Relaxed point defects in Ag2HgSnTe2S2 (C2)

Each is one defect in a periodic cell, named by the atoms that it adds and removes. Nearby atoms may have rearranged, and its site needn't be the most stable one. Unless it was free, the lattice is the bulk crystal's, which may come from another functional.

One interstitial Hg atom (Ag12Hg7S12Sn6Te12, charge +2), loosely relaxed in r2SCAN+rVV10:
49
Lattice="4.2471 -9.038 5.4972 4.2471 9.038 5.4972 -5.2005 0 10.8962" pbc="T T T"
S 0.726 1.605 1.846
Ag 1.883 -3.506 3.726
Ag 1.663 2.815 3.798
Te -0.096 -1.428 4.464
Hg 4.215 -5.689 5.469
Hg 4.233 -0.032 5.494
Hg 4.226 6.25 5.497
Te 1.927 1.385 6.135
Te 1.875 -4.45 6.315
Ag -0.227 -0.269 7.076
S -2.087 1.412 7.389
S 4.889 4.476 7.37
S 4.928 -1.606 7.495
Sn 3.046 3.064 8.007
Sn 3.066 -8.712 8.052
Sn 2.943 -2.777 8.255
S 1.007 4.394 8.636
S 1.062 -1.401 8.932
Ag -0.947 2.789 9.134
Ag -0.792 -3 9.277
Ag 5.857 -0.165 9.299
Te -2.936 -1.419 10.176
Te 3.919 1.658 10.235
Te 3.927 -4.442 10.258
Hg 1.629 0.238 10.922
Hg 1.619 4.559 10.943
Hg 1.656 7.675 10.949
Hg 1.637 -5.82 10.959
Te -0.669 -4.454 11.633
Te 6.187 -1.43 11.727
Te -0.668 1.622 11.671
Ag 4.026 -3 12.626
Ag -2.657 -0.161 12.622
Ag 4.174 2.77 12.823
S 2.189 -1.383 12.953
S 2.236 4.397 13.254
Sn 0.311 -2.764 13.619
Sn 0.189 -8.73 13.826
Sn 0.21 3.052 13.883
S -1.677 -1.609 14.4
S 5.346 1.397 14.535
S -1.631 4.463 14.535
Ag 3.479 -0.291 14.824
Te 1.357 -4.418 15.587
Te 1.337 1.389 15.759
Te 3.388 -1.47 17.415
Ag 1.588 2.82 18.105
Ag 1.374 -3.496 18.195
S 2.519 1.57 20.038

One interstitial Sn atom (Ag12Hg6S12Sn7Te12, charge +4), loosely relaxed in r2SCAN+rVV10:
49
Lattice="4.2471 -9.038 5.4972 4.2471 9.038 5.4972 -5.2005 0 10.8962" pbc="T T T"
S 0.786 1.547 1.838
Ag 1.902 2.877 3.597
Ag 1.803 -3.382 3.891
Te -0.421 -1.448 4.706
Hg 4.25 6.156 5.509
Te 1.953 1.661 6.108
Te 1.899 -4.524 6.358
S 5.003 -1.523 7.315
Ag 0.045 0.037 7.302
S -2.226 1.487 7.502
S 4.83 4.589 7.546
Sn 3.162 -8.868 7.854
Sn 3.032 -2.68 8.113
Sn 2.954 3.188 8.189
S 0.959 4.494 8.775
S 1.09 -1.487 8.966
Ag 5.903 -0.263 9.228
Ag -0.769 2.742 9.217
Ag -0.711 -3.15 9.341
Te 4.125 -4.373 10.062
Te 3.945 1.546 10.196
Te -2.852 -1.544 10.27
Sn 1.647 -8.89 10.942
Hg 1.646 -4.879 10.919
Hg 1.638 0.217 10.933
Hg 1.676 5.503 10.934
Te 6.139 -1.561 11.638
Te -0.661 1.549 11.687
Te -0.826 -4.415 11.83
Ag 3.979 -3.15 12.577
Ag -2.624 -0.234 12.688
Ag 4.044 2.742 12.662
S 2.195 -1.471 12.923
S 2.337 4.51 13.116
Sn 0.342 3.198 13.685
Sn 0.261 -2.686 13.758
Sn 0.127 -8.888 14.026
S -1.519 4.608 14.349
S 5.52 1.506 14.397
S -1.715 -1.538 14.567
Ag 3.255 0.045 14.592
Te 1.405 -4.5 15.533
Te 1.334 1.661 15.763
Hg -0.949 -5.66 16.374
Hg -0.959 0.213 16.38
Te 3.723 -1.465 17.171
Ag 1.486 -3.373 18.015
Ag 1.386 2.832 18.29
S 2.5 1.519 20.064

One interstitial Sn atom (Ag12Hg6S12Sn7Te12, charge +2), loosely relaxed in r2SCAN+rVV10:
49
Lattice="4.2471 -9.038 5.4972 4.2471 9.038 5.4972 -5.2005 0 10.8962" pbc="T T T"
S 0.601 1.298 2.042
Ag 2.341 2.225 3.782
Ag 1.899 -3.408 3.88
Te -0.214 -1.622 4.77
Hg 4.19 0.288 5.47
Hg 4.275 6.254 5.535
Te 1.851 1.533 6.376
Te 2.039 -4.501 6.469
Ag -0.28 -0.278 7.151
S 4.819 -1.492 7.408
S -2.021 1.507 7.381
S 4.913 4.563 7.456
Sn 4.826 -5.18 7.564
Sn 2.963 3.33 8.195
Sn 2.825 -2.511 8.349
Sn 2.907 -8.985 8.359
S 0.993 4.499 9.013
S 0.898 -1.322 9.099
Ag -0.938 2.888 9.119
Ag -0.968 -3.035 9.202
Ag 5.715 -0.176 9.279
Te -2.936 -1.331 10.216
Te 3.985 1.767 10.246
Te 3.862 -4.308 10.265
Hg 1.603 -5.828 10.931
Hg 1.633 0.516 10.915
Hg 1.68 6.123 10.996
Te -0.649 -4.366 11.622
Te 6.208 -1.413 11.709
Te -0.686 1.778 11.691
S 2.337 -1.347 12.719
Ag -2.473 -0.095 12.699
Ag 4.213 -3.004 12.88
Ag 4.181 2.737 12.856
S 2.368 4.491 12.959
Sn 0.414 -2.579 13.478
Sn 0.322 -8.804 13.661
Sn 0.407 3.309 13.734
S -1.562 -1.555 14.471
S -1.592 4.454 14.519
S 5.283 1.391 14.613
Ag 3.331 -0.254 14.715
Hg -1.138 -5.373 15.233
Te 1.373 -4.243 15.47
Te 1.35 1.56 15.666
Te 3.638 -1.483 17.18
Ag 1.607 2.906 18.094
Ag 1.628 -3.107 18.182
S 2.535 1.372 19.899

One interstitial Sn atom (Ag12Hg6S12Sn7Te12, charge +3, atomic moments summing to 0.7 μB), loosely relaxed in r2SCAN+rVV10:
49
Lattice="4.2471 -9.038 5.4972 4.2471 9.038 5.4972 -5.2005 0 10.8962" pbc="T T T"
S 0.702 1.492 1.785
Ag 1.908 2.596 3.636
Ag 1.656 -3.196 3.81
Te -0.409 -1.255 4.707
Hg 4.247 5.978 5.504
Te 1.915 -4.414 6.243
Te 1.904 1.581 6.215
S 4.996 -1.458 7.353
Ag -0.017 -0.062 7.465
S 4.913 4.44 7.528
S -2.028 1.454 7.884
Sn 3.066 -2.707 8.096
Sn 2.944 3.2 8.221
Sn -3.998 0.107 8.606
S 1.063 4.599 8.876
S 1.093 -1.625 9.03
Ag 5.945 -0.221 9.274
Ag -0.702 -3.34 9.378
Ag -0.716 2.987 9.383
Te 4.114 -4.511 9.978
Te 3.921 1.528 10.194
Te -2.861 -1.7 10.319
Hg 1.632 -4.818 10.895
Hg 1.643 0.153 10.939
Hg 1.656 6.024 10.934
Sn 1.657 -8.418 10.951
Te 6.155 -1.697 11.579
Te -0.633 1.526 11.693
Te -0.828 -4.553 11.917
Ag 3.993 -3.329 12.531
Ag 3.984 2.978 12.509
Ag -2.654 -0.22 12.627
S 2.201 -1.613 12.861
S 2.224 4.612 13.017
Sn 7.294 0.123 13.285
Sn 0.343 3.208 13.661
Sn 0.235 -2.719 13.773
S 5.333 1.476 14.023
Ag 3.311 -0.028 14.413
S -1.619 4.455 14.364
S -1.701 -1.484 14.529
Te 1.384 -4.393 15.652
Te 1.376 1.586 15.666
Hg -0.948 -5.66 16.386
Hg -0.964 0.25 16.375
Te 3.721 -1.251 17.169
Ag 1.642 -3.171 18.089
Ag 1.361 2.554 18.259
S 2.599 1.484 20.113

One interstitial Sn atom (Ag12Hg6S12Sn7Te12, charge +1, atomic moments summing to 0.7 μB), relaxed in r2SCAN+rVV10:
49
Lattice="4.2471 -9.038 5.4972 4.2471 9.038 5.4972 -5.2005 0 10.8962" pbc="T T T"
S 0.563 1.354 2.05
Ag 1.896 -3.342 3.808
Ag 2.204 2.296 3.837
Te -0.211 -1.625 4.754
Hg 4.259 6.254 5.571
Te 1.905 1.438 6.392
Te 2.027 -4.38 6.472
Ag -0.276 -0.326 7.163
S 4.779 -1.571 7.425
S -2.018 1.463 7.367
S 4.915 4.52 7.438
Sn 4.786 -5.1 7.452
Sn 2.978 3.28 8.188
Sn 2.895 -8.962 8.365
Sn 2.739 -2.499 8.476
S 0.992 4.431 8.992
Ag -1.017 2.897 9.102
Ag -1.036 -3.019 9.211
S 0.803 -1.255 9.204
Ag 5.713 -0.193 9.218
Te 3.941 -4.356 10.279
Te -2.961 -1.312 10.254
Te 4.007 1.75 10.254
Hg 1.668 -5.826 10.932
Hg 1.713 6.044 10.946
Hg 1.63 0.568 10.952
Te -0.606 -4.386 11.61
Te 6.201 -1.383 11.712
Te -0.699 1.825 11.698
S 2.358 -1.36 12.688
Ag -2.502 -0.016 12.724
Ag 4.281 2.81 12.832
Ag 4.261 -3.014 12.879
S 2.373 4.472 12.965
Sn 0.442 -2.597 13.469
Sn 0.324 -8.876 13.614
Sn 0.397 3.315 13.758
S -1.53 -1.522 14.424
S 5.267 1.402 14.615
S -1.6 4.453 14.562
Ag 3.326 -0.252 14.686
Hg -1.233 -5.332 15.15
Te 1.386 -4.21 15.476
Te 1.37 1.561 15.675
Hg -0.941 0.221 16.398
Te 3.678 -1.548 17.116
Ag 1.667 2.88 18.121
Ag 1.674 -3.061 18.267
S 2.569 1.271 19.875

S in place of one Ag atom (Ag11Hg6S13Sn6Te12, charge +1), loosely relaxed in r2SCAN+rVV10:
48
Lattice="4.2471 -9.038 5.4972 4.2471 9.038 5.4972 -5.2005 0 10.8962" pbc="T T T"
S 0.458 1.566 1.842
Ag 1.927 -3.192 3.776
Ag 1.69 2.788 3.755
Te -0.259 -1.434 4.644
Te 1.989 1.536 6.228
Te 1.935 -4.436 6.279
Ag -0.11 -0.216 7.127
S 4.887 -1.487 7.413
S -1.905 1.526 7.469
S 4.923 4.55 7.5
Sn 2.971 -2.728 8.213
Sn 2.991 3.244 8.19
S 1.059 -1.435 8.995
S 1.043 4.457 8.996
Ag 5.846 -0.112 9.243
Ag -0.757 -3.115 9.374
Ag -0.736 2.688 9.386
Te 3.943 -4.496 10.147
Te 4.013 1.723 10.287
Te -2.965 -1.264 10.406
Hg 1.644 -5.867 10.933
Hg 1.693 6.22 10.869
Hg 1.752 0.256 10.958
Te 6.229 -1.459 11.639
Te -0.6 -4.462 11.76
Te -0.563 1.461 11.823
Ag 4.316 -3.279 12.62
S -3.502 -0.064 12.616
S 2.464 -1.553 12.845
Ag 4.039 2.993 12.813
S 2.256 4.737 13.064
Sn 0.369 -8.73 13.644
Sn 0.535 -2.759 13.645
Sn 7.018 0.184 13.723
Sn 0.401 3.263 13.657
S -1.44 -1.542 14.272
S -1.595 4.453 14.394
S 5.139 1.49 14.503
Ag 3.277 -0.239 14.793
Te 1.473 -4.467 15.646
Te 1.355 1.629 15.7
Hg -1.04 -5.478 15.969
Hg -0.972 0.145 16.196
Hg -0.972 6.052 16.352
Te 3.651 -1.485 17.258
Ag 1.519 -3.192 18.136
Ag 1.561 2.841 18.182
S 2.66 1.475 19.972

Te in place of one Ag atom (Ag11Hg6S12Sn6Te13, charge +3), relaxed in r2SCAN+rVV10:
48
Lattice="4.2471 -9.038 5.4972 4.2471 9.038 5.4972 -5.2005 0 10.8962" pbc="T T T"
Ag 1.767 -3.021 3.691
Ag 1.6 2.663 3.795
Te -0.252 -1.26 4.576
Hg 4.416 0.261 5.726
Te 1.865 -4.354 6.16
Te 1.984 1.513 6.259
S 4.675 -7.22 7.244
Ag -0.077 -0.223 7.181
S -1.951 1.437 7.396
S 4.923 -1.532 7.536
S 4.935 4.483 7.494
Sn 2.862 -8.69 8.092
Sn 2.975 -2.825 8.182
Sn 2.977 3.253 8.228
S 0.987 -1.61 8.95
Ag -0.937 2.903 9.107
S 1.017 4.445 9.067
Ag -0.858 -3.353 9.205
Ag 5.795 -0.079 9.374
Te 3.953 -4.5 10.213
Te -2.809 -1.442 10.239
Te 3.853 1.671 10.347
Hg 1.685 6.345 10.773
Hg 1.641 -5.898 10.896
Hg 1.74 -0.033 10.856
Te -0.679 1.569 11.648
Te -0.64 -4.521 11.715
Te 6.261 -1.485 11.699
Ag 4.317 -3.286 12.686
Ag 4.034 3.088 12.794
S 2.458 -1.555 12.854
S 2.082 4.633 12.886
Te -2.751 0.164 13.127
Sn 0.549 -2.841 13.559
Sn 0.354 -8.807 13.702
Sn 0.262 3.292 13.776
S 5.182 1.548 14.409
S -1.33 -1.564 14.515
S -1.706 4.463 14.528
Ag 3.443 -0.254 14.741
Te 1.422 1.564 15.601
Te 1.377 -4.392 15.682
Hg -1.112 -5.545 15.941
Hg -0.867 6.175 16.419
Te 3.625 -1.464 17.216
Ag 1.538 2.735 18.112
Ag 1.603 -3.179 18.205
S 2.623 1.438 19.95

Te in place of one Ag atom (Ag11Hg6S12Sn6Te13, charge +1), loosely relaxed in r2SCAN+rVV10:
48
Lattice="4.2471 -9.038 5.4972 4.2471 9.038 5.4972 -5.2005 0 10.8962" pbc="T T T"
Ag 1.787 -3.268 3.746
Ag 1.6 2.669 3.786
Te -0.314 -1.434 4.645
Te 1.879 -4.38 6.29
Te 1.958 1.51 6.266
Ag -0.131 -0.275 7.155
S 4.412 -7.285 7.362
S 4.933 -1.523 7.423
S -1.89 1.523 7.405
S 4.926 4.536 7.392
Sn 2.993 -2.727 8.225
Sn 3.005 3.275 8.176
S 1.122 -1.397 9.013
S 1.083 4.499 9.014
Ag 5.937 -0.12 9.206
Ag -0.747 2.761 9.252
Ag -0.73 -3.037 9.369
Te 3.945 -4.474 10.184
Te 4.174 1.803 10.22
Te -2.967 -1.317 10.317
Hg 1.644 -5.855 10.865
Hg 1.979 0.298 10.922
Hg 1.677 6.22 10.969
Te 6.197 -1.452 11.634
Te -0.603 -4.468 11.72
Te -0.354 1.511 11.66
Ag 4.293 -3.277 12.66
S 2.457 -1.536 12.848
Ag 4.057 2.954 12.814
Te -3.301 0 12.896
S 2.283 4.7 13.099
Sn 0.389 -8.697 13.637
Sn 0.523 -2.761 13.593
Sn 6.939 0.194 13.735
Sn 0.398 3.257 13.656
S -1.47 -1.625 14.398
S -1.644 4.367 14.4
S 5.048 1.454 14.544
Ag 3.249 -0.336 14.867
Te 1.455 -4.446 15.603
Te 1.329 1.58 15.665
Hg -1.072 -5.438 15.997
Hg -0.958 0.152 16.315
Hg -1.024 6.084 16.279
Te 3.611 -1.514 17.33
Ag 1.514 -3.29 18.128
Ag 1.576 2.814 18.121
S 2.688 1.52 19.949

Te in place of one Ag atom (Ag11Hg6S12Sn6Te13, charge +2, atomic moments summing to 0.7 μB), relaxed in r2SCAN+rVV10:
48
Lattice="4.2471 -9.038 5.4972 4.2471 9.038 5.4972 -5.2005 0 10.8962" pbc="T T T"
Ag 1.777 -3.05 3.706
Ag 1.719 2.724 3.831
Te -0.249 -1.278 4.592
Hg 4.444 0.306 5.824
Te 1.885 -4.369 6.172
Te 1.991 1.533 6.312
Ag -0.101 -0.207 7.173
S 4.697 -7.243 7.297
S -1.976 1.459 7.353
S 4.9 4.528 7.482
S 4.939 -1.549 7.559
Sn 2.894 -8.687 8.11
Sn 2.973 -2.825 8.196
Sn 2.966 3.277 8.25
S 0.966 -1.624 8.927
Ag -0.949 2.867 9.107
S 0.989 4.441 9.084
Ag -0.95 -3.306 9.179
Ag 5.799 -0.097 9.409
Te -2.836 -1.371 10.133
Te 3.96 -4.485 10.206
Te 3.852 1.669 10.341
Hg 1.731 -0.038 10.803
Hg 1.698 6.33 10.802
Hg 1.646 -5.849 10.887
Te -0.66 -4.496 11.675
Te 6.244 -1.491 11.742
Te -0.701 1.52 11.668
Ag 4.28 -3.297 12.696
S 2.415 -1.56 12.833
Ag 4.104 3.036 12.804
S 2.118 4.565 12.831
Te -2.65 0.15 13.28
Sn 0.322 -8.806 13.621
Sn 0.528 -2.865 13.565
Sn 0.267 3.288 13.728
S 5.202 1.522 14.446
S -1.657 4.509 14.511
S -1.29 -1.602 14.636
Ag 3.404 -0.231 14.679
Te 1.413 1.584 15.586
Te 1.348 -4.449 15.669
Hg -1.112 -5.671 16
Hg -0.848 6.271 16.398
Te 3.606 -1.461 17.141
Ag 1.505 2.799 18.085
Ag 1.619 -3.196 18.153
S 2.588 1.435 19.874

Te in place of one Hg atom (Ag12Hg5S12Sn6Te13, charge +2), relaxed in r2SCAN+rVV10:
48
Lattice="4.2471 -9.038 5.4972 4.2471 9.038 5.4972 -5.2005 0 10.8962" pbc="T T T"
S 0.706 1.578 2.515
Sn -1.257 0.137 2.939
Ag 1.702 -3.243 3.968
Ag 1.946 3.251 4.013
Te -0.283 -1.534 4.952
Hg 4.242 0.122 5.49
Hg 4.249 6.273 5.505
Te 2.196 -4.777 6.167
Te 1.989 1.584 6.219
Ag -0.046 -0.032 7.308
S 4.93 -1.589 7.409
S -2.017 1.499 7.377
S 4.684 4.706 7.568
Sn 3.024 -2.869 8.171
Sn 2.862 3.244 8.247
S 1.059 -1.61 8.878
S 0.911 4.56 8.891
Ag 5.861 0.049 9.011
Ag -0.907 2.875 9.194
Ag -1.098 -2.885 9.268
Te 3.863 1.566 10.235
Te 3.942 -4.362 10.303
Te -3.005 -1.129 10.269
Hg 1.657 -5.822 10.945
Hg 1.644 -0.014 10.949
Hg 1.656 6.037 10.952
Te -0.635 -4.371 11.581
Te 6.315 -1.112 11.616
Te -0.57 1.573 11.644
Ag 4.413 -2.876 12.616
Ag 4.198 2.837 12.695
Ag -2.584 0.054 12.85
S 2.247 -1.614 13.014
S 2.4 4.545 13.002
Sn 0.437 3.242 13.64
Sn 0.271 -2.863 13.705
S -1.378 4.704 14.338
S -1.633 -1.578 14.46
S 5.317 1.493 14.527
Ag 3.336 -0.026 14.583
Te 1.092 -4.751 15.722
Te 1.302 1.583 15.671
Te -0.946 -6.86 16.396
Te 3.6 -1.527 16.941
Ag 1.623 -3.236 17.934
Ag 1.354 3.251 17.874
Sn 4.557 0.141 18.96
S 2.583 1.575 19.389

Te in place of one Hg atom (Ag12Hg5S12Sn6Te13, charge +1, atomic moments summing to 0.6 μB), loosely relaxed in r2SCAN+rVV10:
48
Lattice="4.2471 -9.038 5.4972 4.2471 9.038 5.4972 -5.2005 0 10.8962" pbc="T T T"
S 0.673 1.485 2.538
Sn -1.308 0.067 2.966
Ag 1.793 -3.272 3.876
Ag 1.914 3.193 3.973
Te -0.28 -1.626 4.914
Te 4.114 -6.914 5.639
Te 2.24 -4.708 6.176
Te 1.986 1.576 6.229
Ag -0.065 -0.099 7.226
S -1.976 1.513 7.35
S 4.91 -1.56 7.426
S 4.728 4.686 7.511
Sn 3.007 -2.829 8.2
Sn 2.895 3.258 8.219
S 1.048 -1.572 8.903
S 0.932 4.522 8.898
Ag 5.866 0.01 9.068
Ag -1 2.949 9.188
Ag -1.093 -2.897 9.259
Te -3.001 -1.124 10.234
Te 3.889 1.614 10.222
Te 3.934 -4.377 10.281
Hg 1.631 -5.814 10.93
Hg 1.629 0.107 10.913
Hg 1.635 6.003 10.959
Te -0.615 -4.327 11.6
Te -0.614 1.637 11.627
Te 6.268 -1.199 11.651
Ag 4.344 -2.951 12.641
Ag 4.272 2.901 12.676
Ag -2.569 0.032 12.825
S 2.29 -1.483 12.921
S 2.391 4.523 13.01
Sn 0.336 -8.853 13.443
Sn 0.376 -2.776 13.67
Sn 0.43 3.235 13.655
S -1.588 -1.557 14.434
S -1.402 4.674 14.356
S 5.302 1.481 14.52
Ag 3.361 -0.098 14.701
Te 1.121 -4.576 15.637
Te 1.319 1.585 15.678
Hg -0.956 0.14 16.369
Hg -0.946 6.296 16.374
Te 3.596 -1.58 17.035
Ag 1.43 3.21 17.933
Ag 1.528 -3.279 18.003
S 2.59 1.533 19.443

Ag in place of one S atom (Ag13Hg6S11Sn6Te12, charge +1), loosely relaxed in r2SCAN+rVV10:
48
Lattice="4.2471 -9.038 5.4972 4.2471 9.038 5.4972 -5.2005 0 10.8962" pbc="T T T"
Ag 1.615 -3.197 3.718
Ag 2.012 3.17 4.208
Te -0.257 -1.304 4.575
Hg 3.995 -5.791 5.326
Hg 4.15 6.28 5.668
Te 1.828 -4.385 6.239
Te 1.925 1.465 6.295
Ag -0.221 -0.276 7.15
S -2.026 1.471 7.413
S 4.871 4.417 7.442
S 4.86 -1.504 7.511
Sn 3.273 -8.473 8.033
Sn 2.908 -2.751 8.227
Sn 2.905 3.231 8.24
S 0.946 -1.513 8.982
Ag -0.836 2.931 9.026
S 1.014 4.571 8.991
Ag -0.949 -3.158 9.24
Ag 5.785 -0.237 9.453
Te 3.866 -4.51 10.152
Te -2.981 -1.411 10.214
Te 3.762 1.557 10.297
Hg 1.536 -5.941 10.86
Hg 1.738 6.351 10.926
Hg 1.448 0.138 11.007
Te -0.677 -4.482 11.682
Te -0.82 1.801 11.718
Te 6.196 -1.331 11.926
Ag 4.145 -3.261 12.605
Ag -2.095 -0.455 12.602
Ag -3.79 1.778 12.6
Ag 4.162 2.825 12.765
S 2.254 -1.577 12.903
S 2.284 4.548 12.882
Sn 0.275 -8.788 13.697
Sn 0.362 -2.88 13.695
Sn 0.363 3.355 13.742
S 5.369 1.428 14.429
S -1.504 4.762 14.385
S -1.539 -1.675 14.602
Ag 3.479 -0.216 14.594
Te 1.37 1.523 15.562
Te 1.269 -4.594 15.692
Hg -0.905 0.207 16.452
Te 3.619 -1.38 17.137
Ag 1.545 -3.096 17.977
Ag 1.564 2.749 18.049
S 2.512 1.416 19.941

Ag in place of one S atom (Ag13Hg6S11Sn6Te12, charge -1), loosely relaxed in r2SCAN+rVV10:
48
Lattice="4.2471 -9.038 5.4972 4.2471 9.038 5.4972 -5.2005 0 10.8962" pbc="T T T"
Ag 1.719 2.681 3.728
Ag 1.851 -3.15 3.955
Te -0.326 -1.512 4.723
Hg 4.21 6.205 5.559
Ag 4.063 -8.474 5.703
Te 2.374 -4.665 6.201
Te 1.976 1.503 6.206
Ag -0.114 -0.249 7.144
S -1.938 1.504 7.367
S 4.924 4.597 7.547
S 4.846 -1.51 7.553
Sn 2.91 -2.863 8.176
Sn 2.994 3.258 8.151
Sn 3.116 -8.503 8.352
S 1.031 4.498 8.877
S 1.002 -1.561 8.966
Ag -0.966 2.959 9.151
Ag -1.04 -3.055 9.311
Ag 6.009 -0.167 9.4
Te 3.886 -4.581 10.158
Te 3.988 1.673 10.205
Te -2.999 -1.161 10.324
Hg 1.503 -5.936 10.811
Hg 1.688 0.236 10.806
Hg 1.66 6.128 10.875
Te -0.582 1.679 11.609
Te -0.672 -4.428 11.662
Te 6.193 -1.434 11.895
Ag 4.043 -3.257 12.596
Ag -3.012 0.592 12.686
Ag 4.345 3.012 12.703
S 2.264 -1.463 12.758
S 2.328 4.548 12.976
Sn 0.366 -8.831 13.515
Sn 0.279 -2.628 13.567
Sn 0.397 3.262 13.695
S -1.712 -1.32 14.172
S 5.074 1.399 14.495
S -1.522 4.517 14.512
Ag 3.316 -0.374 14.741
Te 1.352 -4.229 15.548
Te 1.311 1.498 15.638
Hg -0.959 0.021 16.344
Te 3.56 -1.635 17.182
Hg -0.05 -5.981 17.539
Ag 1.488 2.879 18.023
Ag 1.444 -3.288 18.224
S 2.731 1.539 19.771

Ag in place of one S atom (Ag13Hg6S11Sn6Te12, charge -3), relaxed in r2SCAN+rVV10:
48
Lattice="4.2471 -9.038 5.4972 4.2471 9.038 5.4972 -5.2005 0 10.8962" pbc="T T T"
Ag 1.199 1.473 2.687
Ag 1.593 -3.286 4.031
Ag 1.89 3.896 3.971
Te -0.655 -1.718 4.695
Te 1.773 1.431 5.299
Hg 4.304 6.186 5.958
Te 2.331 -4.622 6.297
Ag 0 -0.151 6.839
S -1.981 1.409 7.353
S 4.729 -1.348 7.524
S 4.894 4.43 7.627
Sn 2.817 2.95 7.987
Sn 2.98 -8.753 8.211
Sn 2.801 -2.7 8.167
S 0.944 -1.286 8.863
S 0.951 4.405 8.938
Ag -1.095 3.019 8.973
Ag -0.957 -2.928 9.234
Ag 5.887 -0.005 9.326
Te -3.016 -1.308 10.248
Te 3.68 -4.35 10.262
Te 4.012 1.803 10.362
Hg 1.524 -6.117 10.782
Hg 1.747 0.36 10.866
Hg 1.343 5.946 10.937
Te -0.585 -4.431 11.555
Te -0.566 1.821 11.566
Te 6.196 -1.461 11.669
Ag -2.001 -0.214 12.551
Ag 4.193 -3.097 12.768
S 2.195 -1.472 12.759
Ag 4.372 3.073 12.823
S 2.332 4.532 13.01
Sn 0.258 -8.798 13.621
Sn 0.369 -2.835 13.611
Sn 0.41 3.272 13.745
S -1.62 -1.716 14.423
S -1.204 4.956 14.375
S 5.046 1.297 14.47
Ag 3.272 -0.441 14.722
Te 1.299 -4.323 15.672
Te 1.334 1.498 15.663
Hg -1.013 0.154 16.31
Hg -0.345 -6.601 16.724
Te 3.428 -1.511 17.237
Ag 1.607 2.917 18.031
Ag 1.281 -3.153 18.222
S 2.65 1.583 19.869

Ag in place of one S atom (Ag13Hg6S11Sn6Te12, charge -2, atomic moments summing to 0.7 μB), loosely relaxed in r2SCAN+rVV10:
48
Lattice="4.2471 -9.038 5.4972 4.2471 9.038 5.4972 -5.2005 0 10.8962" pbc="T T T"
Ag 1.198 1.536 2.754
Ag 1.593 -3.244 3.969
Ag 1.955 3.916 4.022
Te -0.622 -1.714 4.733
Hg 4.178 0.137 5.412
Te 1.76 1.456 5.381
Hg 4.326 6.241 5.886
Te 2.261 -4.587 6.255
Ag -0.036 -0.163 6.918
S -1.993 1.423 7.346
S 4.745 -1.365 7.515
S 4.889 4.467 7.572
Sn 2.826 3.037 7.94
Sn 2.802 -2.699 8.14
Sn 3.048 -8.801 8.243
S 0.941 -1.321 8.896
S 0.955 4.413 8.905
Ag -1.079 3.013 8.976
Ag -0.964 -2.96 9.249
Ag 5.896 -0.043 9.346
Te 3.694 -4.351 10.217
Te -2.982 -1.286 10.238
Te 3.922 1.732 10.255
Hg 1.51 -6.079 10.812
Hg 1.665 0.312 10.915
Hg 1.39 5.912 10.975
Te -0.601 -4.431 11.592
Te -0.617 1.848 11.596
Te 6.198 -1.442 11.72
Ag -2.024 -0.197 12.568
Ag 4.157 -3.138 12.719
Ag 4.357 2.979 12.725
S 2.217 -1.473 12.801
S 2.365 4.496 13.017
Sn 0.262 -8.81 13.607
Sn 0.383 -2.84 13.64
Sn 0.423 3.269 13.756
S -1.173 4.988 14.347
S -1.617 -1.7 14.425
S 5.154 1.33 14.436
Ag 3.341 -0.363 14.705
Te 1.266 -4.388 15.685
Te 1.33 1.482 15.668
Hg -0.489 -6.588 16.777
Te 3.457 -1.507 17.183
Ag 1.585 2.894 18.047
Ag 1.311 -3.151 18.18
S 2.643 1.547 19.872

Ag in place of one Te atom (Ag13Hg6S12Sn6Te11, charge +1), relaxed in r2SCAN+rVV10:
48
Lattice="4.2471 -9.038 5.4972 4.2471 9.038 5.4972 -5.2005 0 10.8962" pbc="T T T"
S 0.492 1.543 1.935
Ag 1.745 2.725 3.65
Ag 1.857 -3.239 3.871
Te -0.305 -1.513 4.673
Hg 4.138 -5.682 5.413
Hg 4.035 0.206 5.474
Te 1.799 1.755 6.216
Te 2.003 -4.307 6.426
Ag 0.121 -0.371 7.147
S 4.805 -1.438 7.351
S -1.86 1.31 7.497
S 4.947 4.503 7.537
Sn 2.889 -8.863 8.235
Sn 2.952 3.301 8.246
Sn 3.268 -2.942 8.591
Ag 5.917 0.137 8.869
S 0.996 4.577 8.94
S 1.203 -1.585 9
Ag -0.844 -3.006 9.067
Ag -0.917 2.934 9.167
Te 3.904 1.631 10.222
Ag 5.138 -3.912 10.328
Te -2.866 -1.418 10.268
Hg 1.581 0.182 10.828
Hg 1.612 6.215 10.991
Hg 1.179 -6.428 11.229
Te 6.321 -1.278 11.434
Te -0.564 -4.375 11.553
Te -0.649 1.631 11.635
Ag 4.195 2.986 12.636
Ag -2.717 0.025 12.679
Ag 4.465 -2.75 12.846
S 2.308 -1.539 12.81
S 2.231 4.552 12.935
Sn 0.389 -2.779 13.658
Sn 0.292 3.275 13.668
Sn 0.345 -8.884 13.757
S -1.575 -1.502 14.326
S 5.189 1.484 14.415
S -1.685 4.547 14.45
Ag 3.269 -0.189 14.669
Te 1.211 1.539 15.621
Te 1.343 -4.406 15.685
Hg -0.847 6.131 16.528
Te 3.586 -1.389 17.18
Ag 1.676 2.869 17.998
Ag 1.509 -3.061 18.189
S 2.742 1.591 19.893
